Relaxed crystal structures

PbBi2Se4 (R3m), relaxed in r2SCAN+rVV10:
{"group": "R3m", "cell": {"a": 4.173, "c": 40.742}, "sites": [["Bi", "3a", 0, 0, 0], ["Pb", "3a", 0, 0, 0.4352], ["Bi", "3a", 0, 0, 0.5724], ["Se", "3a", 0, 0, 0.1384], ["Se", "3a", 0, 0, 0.7056], ["Se", "3a", 0, 0, 0.2883], ["Se", "3a", 0, 0, 0.8686]]}

Bi2SnSe4 (R3m), relaxed in r2SCAN+rVV10:
{"group": "R3m", "cell": {"a": 4.092, "c": 42.856}, "sites": [["Bi", "3a", 0, 0, 0], ["Sn", "3a", 0, 0, 0.1063], ["Bi", "3a", 0, 0, 0.2422], ["Se", "3a", 0, 0, 0.4736], ["Se", "3a", 0, 0, 0.3707], ["Se", "3a", 0, 0, 0.6219], ["Se", "3a", 0, 0, 0.8722]]}

Bi2SnSe4 (P3m1), relaxed in r2SCAN+rVV10:
{"group": "P3m1", "cell": {"a": 4.098, "c": 14.162}, "sites": [["Bi", "1a", 0, 0, 0], ["Sn", "1a", 0, 0, 0.3092], ["Bi", "1c", "2/3", "1/3", 0.724], ["Se", "1b", "1/3", "2/3", 0.4113], ["Se", "1c", "2/3", "1/3", 0.1135], ["Se", "1b", "1/3", "2/3", 0.8649], ["Se", "1a", 0, 0, 0.6135]]}

Bi2SnSe4 (R3m), relaxed in r2SCAN:
{"group": "R3m", "cell": {"a": 4.12, "c": 43.771}, "sites": [["Bi", "3a", 0, 0, 0], ["Sn", "3a", 0, 0, 0.1045], ["Bi", "3a", 0, 0, 0.577], ["Se", "3a", 0, 0, 0.4706], ["Se", "3a", 0, 0, 0.703], ["Se", "3a", 0, 0, 0.2893], ["Se", "3a", 0, 0, 0.8748]]}
